Relaxed surfaces of MgNi2Si2 (Cmcm)

Miller indices refer to the conventional cell with roughly a = 6.4 Å, b = 5.2 Å, c = 8.6 Å. A slab's termination, or an adsorbate's site, needn't be the most stable one. Unless it was free, the lattice is the bulk crystal's, which may come from another functional.

A (001) slab (4 Mg, 8 Ni and 8 Si atoms), relaxed in RPBE:
20
Lattice="5.214 0 0 0 6.449 0 0 0 23.039" pbc="T T F"
Mg 4.014 0 7.527
Si 1.621 0 8.513
Si 4.288 3.225 8.562
Ni 0 1.32 9.386
Ni 2.626 1.888 9.359
Ni 2.626 4.561 9.359
Ni 0 5.129 9.386
Si 1.007 3.225 10.24
Si 3.6 0 10.365
Mg 1.076 0 11.539
Mg 3.683 3.225 11.5
Si 0.993 3.225 12.674
Si 3.614 0 12.799
Ni 0.019 1.337 13.68
Ni 2.607 1.904 13.653
Ni 2.607 4.545 13.653
Ni 0.019 5.112 13.68
Si 1.681 0 14.477
Si 4.228 3.225 14.526
Mg 1.407 3.225 15.513

A (001) slab with C added as an adsorbate (1 C, 8 Mg, 16 Ni and 16 Si atoms), relaxed in RPBE with the first 22 atoms held:
41
Lattice="5.214 6.449 0 -5.214 6.449 0 0 0 23.039" pbc="T T F"
Mg -1.2 6.449 6.277
Mg 4.014 6.449 6.277
Si -0.926 3.225 7.312
Si -3.593 6.449 7.263
Si 1.621 6.449 7.263
Si -0.926 9.674 7.312
Ni 0 1.32 8.136
Ni -2.588 4.561 8.109
Ni 2.626 4.561 8.109
Ni 0 5.129 8.136
Ni 0 7.769 8.136
Ni -2.588 8.337 8.109
Ni 2.626 8.337 8.109
Ni 0 11.578 8.136
Si 1.007 3.225 8.99
Si 1.007 9.674 8.99
Si -1.614 6.449 9.115
Si 3.6 6.449 9.115
Mg -1.531 3.225 10.25
Mg -4.138 6.449 10.289
Mg 1.076 6.449 10.289
Mg -1.531 9.674 10.25
Si 0.984 9.674 11.42
Si 1.04 3.225 11.466
Si -1.592 6.425 11.56
Si 3.622 6.473 11.56
Ni -2.633 4.529 12.428
Ni 2.581 8.369 12.428
C -0.787 9.674 12.404
Ni 0.047 1.338 12.455
Ni 2.752 4.489 12.491
Ni 0.047 5.111 12.455
Ni 0.012 7.802 12.458
Ni -2.462 8.409 12.491
Ni 0.012 11.545 12.458
Si 1.708 6.436 13.215
Si -3.506 6.462 13.215
Si -0.986 3.225 13.265
Si -1.219 9.674 14.282
Mg 1.375 9.674 14.326
Mg 1.338 3.225 14.363

A (001) slab with C added as an adsorbate (1 C, 8 Mg, 16 Ni and 16 Si atoms), relaxed in RPBE with the first 22 atoms held:
41
Lattice="5.214 6.449 0 -5.214 6.449 0 0 0 23.039" pbc="T T F"
Mg -1.2 6.449 6.277
Mg 4.014 6.449 6.277
Si -0.926 3.225 7.312
Si -3.593 6.449 7.263
Si 1.621 6.449 7.263
Si -0.926 9.674 7.312
Ni 0 1.32 8.136
Ni -2.588 4.561 8.109
Ni 2.626 4.561 8.109
Ni 0 5.129 8.136
Ni 0 7.769 8.136
Ni -2.588 8.337 8.109
Ni 2.626 8.337 8.109
Ni 0 11.578 8.136
Si 1.007 3.225 8.99
Si 1.007 9.674 8.99
Si -1.614 6.449 9.115
Si 3.6 6.449 9.115
Mg -1.531 3.225 10.25
Mg -4.138 6.449 10.289
Mg 1.076 6.449 10.289
Mg -1.531 9.674 10.25
Si 0.991 3.266 11.447
Si 1.001 9.715 11.406
Si 3.631 6.53 11.518
Si -1.616 6.518 11.59
Ni -2.622 4.617 12.408
Ni 2.623 4.617 12.352
Ni 0.042 7.828 12.423
Ni 2.612 8.41 12.4
Ni 0.011 11.608 12.391
Ni 0.001 1.391 12.542
Ni 0.03 5.162 12.468
Ni -2.625 8.411 12.501
Si 1.711 6.509 13.247
Si -0.958 9.737 13.21
Si -1.002 3.303 13.263
Si -3.594 6.345 13.459
C -3.821 8.012 14.074
Mg 1.422 9.687 14.283
Mg 1.426 3.647 14.398

A (001) slab (8 Mg, 16 Ni and 16 Si atoms), relaxed in RPBE with the first 22 atoms held:
40
Lattice="5.214 6.449 0 -5.214 6.449 0 0 0 23.039" pbc="T T F"
Mg -1.2 6.449 6.277
Mg 4.014 6.449 6.277
Si -0.926 3.225 7.312
Si -3.593 6.449 7.263
Si 1.621 6.449 7.263
Si -0.926 9.674 7.312
Ni 0 1.32 8.136
Ni -2.588 4.561 8.109
Ni 2.626 4.561 8.109
Ni 0 5.129 8.136
Ni 0 7.769 8.136
Ni -2.588 8.337 8.109
Ni 2.626 8.337 8.109
Ni 0 11.578 8.136
Si 1.007 3.225 8.99
Si 1.007 9.674 8.99
Si -1.614 6.449 9.115
Si 3.6 6.449 9.115
Mg -1.531 3.225 10.25
Mg -4.138 6.449 10.289
Mg 1.076 6.449 10.289
Mg -1.531 9.674 10.25
Si 0.992 3.225 11.421
Si 0.992 9.674 11.422
Si -1.602 6.45 11.548
Si 3.612 6.448 11.548
Ni 0.016 1.337 12.427
Ni -2.609 4.544 12.4
Ni 2.605 4.544 12.4
Ni 0.016 5.112 12.427
Ni 0.016 7.786 12.426
Ni -2.609 8.354 12.4
Ni 2.605 8.354 12.4
Ni 0.016 11.561 12.426
Si -3.536 6.449 13.224
Si 1.678 6.449 13.224
Si -0.989 3.225 13.272
Si -0.986 9.674 13.273
Mg 1.403 3.225 14.258
Mg 1.41 9.674 14.261

A (001) slab with CH3 added as an adsorbate (1 C, 3 H, 8 Mg, 16 Ni and 16 Si atoms), relaxed in RPBE with the first 22 atoms held:
44
Lattice="5.214 6.449 0 -5.214 6.449 0 0 0 23.039" pbc="T T F"
Mg -1.2 6.449 6.277
Mg 4.014 6.449 6.277
Si -0.926 3.225 7.312
Si -3.593 6.449 7.263
Si 1.621 6.449 7.263
Si -0.926 9.674 7.312
Ni 0 1.32 8.136
Ni -2.588 4.561 8.109
Ni 2.626 4.561 8.109
Ni 0 5.129 8.136
Ni 0 7.769 8.136
Ni -2.588 8.337 8.109
Ni 2.626 8.337 8.109
Ni 0 11.578 8.136
Si 1.007 3.225 8.99
Si 1.007 9.674 8.99
Si -1.614 6.449 9.115
Si 3.6 6.449 9.115
Mg -1.531 3.225 10.25
Mg -4.138 6.449 10.289
Mg 1.076 6.449 10.289
Mg -1.531 9.674 10.25
Si 0.984 9.673 11.423
Si 0.983 3.224 11.453
Si 3.603 6.434 11.545
Si -1.61 6.462 11.544
Ni 0.008 1.325 12.428
Ni -2.613 4.545 12.387
Ni 2.585 4.537 12.417
Ni 0.008 5.123 12.429
Ni 0.015 7.785 12.431
Ni -2.628 8.36 12.416
Ni 2.601 8.352 12.386
Ni 0.015 11.561 12.431
Si -0.967 3.224 13.192
Si 1.676 6.447 13.22
Si -3.538 6.45 13.22
Si -0.991 9.673 13.23
Mg 1.407 9.673 14.256
Mg 1.45 3.218 14.561
C 1.508 3.222 16.69
H 0.924 2.386 17.107
H 1.096 4.159 17.095
H -2.67 9.573 17.052

A (001) slab with CH3 added as an adsorbate (1 C, 3 H, 8 Mg, 16 Ni and 16 Si atoms), relaxed in RPBE with the first 22 atoms held:
44
Lattice="5.214 6.449 0 -5.214 6.449 0 0 0 23.039" pbc="T T F"
Mg -1.2 6.449 6.277
Mg 4.014 6.449 6.277
Si -0.926 3.225 7.312
Si -3.593 6.449 7.263
Si 1.621 6.449 7.263
Si -0.926 9.674 7.312
Ni 0 1.32 8.136
Ni -2.588 4.561 8.109
Ni 2.626 4.561 8.109
Ni 0 5.129 8.136
Ni 0 7.769 8.136
Ni -2.588 8.337 8.109
Ni 2.626 8.337 8.109
Ni 0 11.578 8.136
Si 1.007 3.225 8.99
Si 1.007 9.674 8.99
Si -1.614 6.449 9.115
Si 3.6 6.449 9.115
Mg -1.531 3.225 10.25
Mg -4.138 6.449 10.289
Mg 1.076 6.449 10.289
Mg -1.531 9.674 10.25
Si 0.988 3.209 11.415
Si 0.988 9.69 11.415
Si -1.637 6.449 11.602
Si 3.659 6.449 11.552
Ni -2.616 4.545 12.402
Ni 2.615 4.556 12.351
Ni 0.013 5.112 12.416
Ni 0.013 7.786 12.416
Ni 2.615 8.342 12.351
Ni -2.616 8.353 12.402
Ni 0.057 1.325 12.501
Ni 0.057 11.574 12.501
Si -0.996 3.215 13.244
Si 1.68 6.449 13.209
Si -0.996 9.683 13.244
Si -3.503 6.449 13.435
Mg 1.408 3.355 14.225
Mg 1.408 9.543 14.225
C -3.079 6.449 15.331
H -1.987 6.449 15.464
H -3.496 5.562 15.835
H -3.496 7.336 15.835
